Relaxed structures: P63/mmc CrSb(10-11) on Fm-3m TiC(100)

1 cell of CrSb(10-11) on 3 of TiC(100), with [1-210] along [001]; the film is strained by +4.0% and −1.3% in the plane and −1.5% along its normal. The learned potential PET-MAD placed the film on the substrate, for up to three pairs of terminations. DFT then relaxed up to 6 Å on each side of the interface, with the rest of the substrate held and the rest of the film rigid, and the same atoms of each slab alone.

The interface (18 C, 8 Cr, 8 Sb and 18 Ti atoms), relaxed in r2SCAN+rVV10:
52
Lattice="3.0589 3.0589 0 -6.1178 3.0589 0 0 0 38.4" pbc="T T F"
C -0.001 0 7.531
C -3.06 3.059 7.531
C -0.001 3.059 7.531
Ti -1.531 1.53 7.632
Ti 1.528 1.53 7.632
Ti -1.531 4.589 7.632
Ti -0.001 0.002 9.721
C -1.531 1.529 9.704
C 1.528 1.529 9.704
Ti -3.06 3.061 9.721
Ti -0.001 3.061 9.721
C -1.531 4.588 9.704
Ti -1.53 1.532 11.865
Ti 1.528 1.532 11.865
C -3.059 3.058 11.857
C 0 3.058 11.857
C 3.059 3.058 11.857
Ti -1.53 4.591 11.865
C -1.533 1.532 14.029
C 1.528 1.531 14.027
Ti -3.061 3.061 14.015
Ti -0.003 3.062 14.022
Ti 3.058 3.059 14.023
C -1.532 4.591 14.032
C -0.002 0.001 16.19
Ti -1.534 1.534 16.16
Ti 1.528 1.53 16.168
C -3.064 3.063 16.207
C -0.007 3.065 16.194
Ti -1.535 4.593 16.158
Ti -0.038 0.036 18.295
C -1.53 1.528 18.338
C 1.508 1.55 18.341
Ti 0.02 3.038 18.277
Ti -3.062 3.06 18.272
C -1.537 4.595 18.404
Cr -1.557 4.606 20.351
Sb -0.253 0.24 21.382
Cr 0.052 2.994 21.668
Sb -2.69 2.679 21.824
Cr -4.441 4.428 23.107
Sb -0.021 3.068 24.478
Cr -2.804 2.792 24.599
Sb -2.531 5.577 24.822
Cr -1.195 1.18 26.131
Sb -2.916 2.901 27.369
Cr -2.649 5.693 27.616
Sb 0.678 2.366 27.864
Cr -1.043 4.088 29.102
Sb -2.765 5.809 30.34
Cr 0.562 2.482 30.587
Sb -2.229 2.215 30.835

The strained slab of P63/mmc CrSb(10-11) alone (8 Cr and 8 Sb atoms), relaxed in r2SCAN+rVV10:
16
Lattice="3.0589 3.0589 0 -6.1178 3.0589 0 0 0 24" pbc="T T F"
Cr -1.694 4.721 6.784
Sb -0.352 0.324 7.869
Cr -0.037 3.067 8.17
Sb -2.791 2.759 8.265
Cr -4.522 4.494 9.585
Sb -0.092 3.121 10.976
Cr -2.881 2.852 11.062
Sb -2.609 5.639 11.312
Cr -1.273 1.242 12.619
Sb -2.994 2.963 13.857
Cr -2.726 5.754 14.104
Sb 0.6 2.428 14.352
Cr -1.121 4.149 15.589
Sb -2.842 5.87 16.827
Cr 0.484 2.544 17.075
Sb -2.307 2.276 17.322

The interface (18 C, 8 Cr, 8 Sb and 18 Ti atoms), relaxed in r2SCAN+rVV10:
52
Lattice="3.0589 3.0589 0 -6.1178 3.0589 0 0 0 38.4" pbc="T T F"
C -0.001 0 7.507
C -3.06 3.059 7.507
C -0.001 3.059 7.507
Ti -1.531 1.53 7.607
Ti 1.528 1.53 7.607
Ti -1.531 4.589 7.607
Ti -0.001 0.002 9.697
C -1.531 1.529 9.68
C 1.528 1.529 9.68
Ti -3.06 3.061 9.697
Ti -0.001 3.061 9.697
C -1.531 4.588 9.68
Ti -1.53 1.532 11.841
Ti 1.528 1.532 11.841
C -3.059 3.058 11.833
C 0 3.058 11.833
C 3.059 3.058 11.833
Ti -1.53 4.591 11.841
C -1.529 1.53 14.006
C 1.53 1.53 14.006
Ti -3.057 3.058 13.982
Ti 0.003 3.057 13.986
C -1.528 4.588 14.01
Ti -3.057 6.116 13.983
Ti -1.524 1.526 16.119
Ti -4.585 4.587 16.125
Ti -1.529 4.589 16.113
C -3.056 3.058 16.18
C 0.005 3.055 16.18
C -3.054 6.114 16.167
Ti -0.004 0.005 18.206
Ti 0.013 3.049 18.233
Ti -3.049 3.051 18.203
C -1.544 1.545 18.322
C -1.507 4.567 18.346
C -4.584 4.585 18.368
Cr 1.484 1.576 20.441
Sb -1.829 4.891 20.498
Sb -1.302 1.302 20.59
Cr -2.946 2.95 22.002
Sb 1.426 1.636 23.24
Cr -1.347 1.351 23.489
Sb -1.054 4.117 23.731
Cr -2.797 5.856 24.976
Sb -1.466 1.465 26.253
Cr -1.199 4.257 26.501
Sb -3.99 3.989 26.749
Cr 0.407 2.651 27.986
Sb -1.314 4.372 29.224
Cr -4.106 4.105 29.471
Sb -0.779 0.778 29.719
Cr -2.501 2.5 30.957

The strained slab of P63/mmc CrSb(10-11) alone (8 Cr and 8 Sb atoms), relaxed in r2SCAN+rVV10:
16
Lattice="3.0589 3.0589 0 -6.1178 3.0589 0 0 0 24" pbc="T T F"
Sb -1.839 4.89 6.773
Cr 1.494 1.556 6.946
Sb -1.206 1.197 7.055
Cr -2.966 2.959 8.37
Sb 1.455 1.606 9.715
Cr -1.329 1.328 9.838
Sb -1.052 4.106 10.067
Cr -2.775 5.836 11.377
Sb -1.447 1.449 12.619
Cr -1.179 4.24 12.866
Sb -3.971 3.973 13.114
Cr 0.426 2.635 14.352
Sb -1.295 4.356 15.589
Cr -4.086 4.088 15.837
Sb -0.76 0.762 16.084
Cr -2.481 2.483 17.322
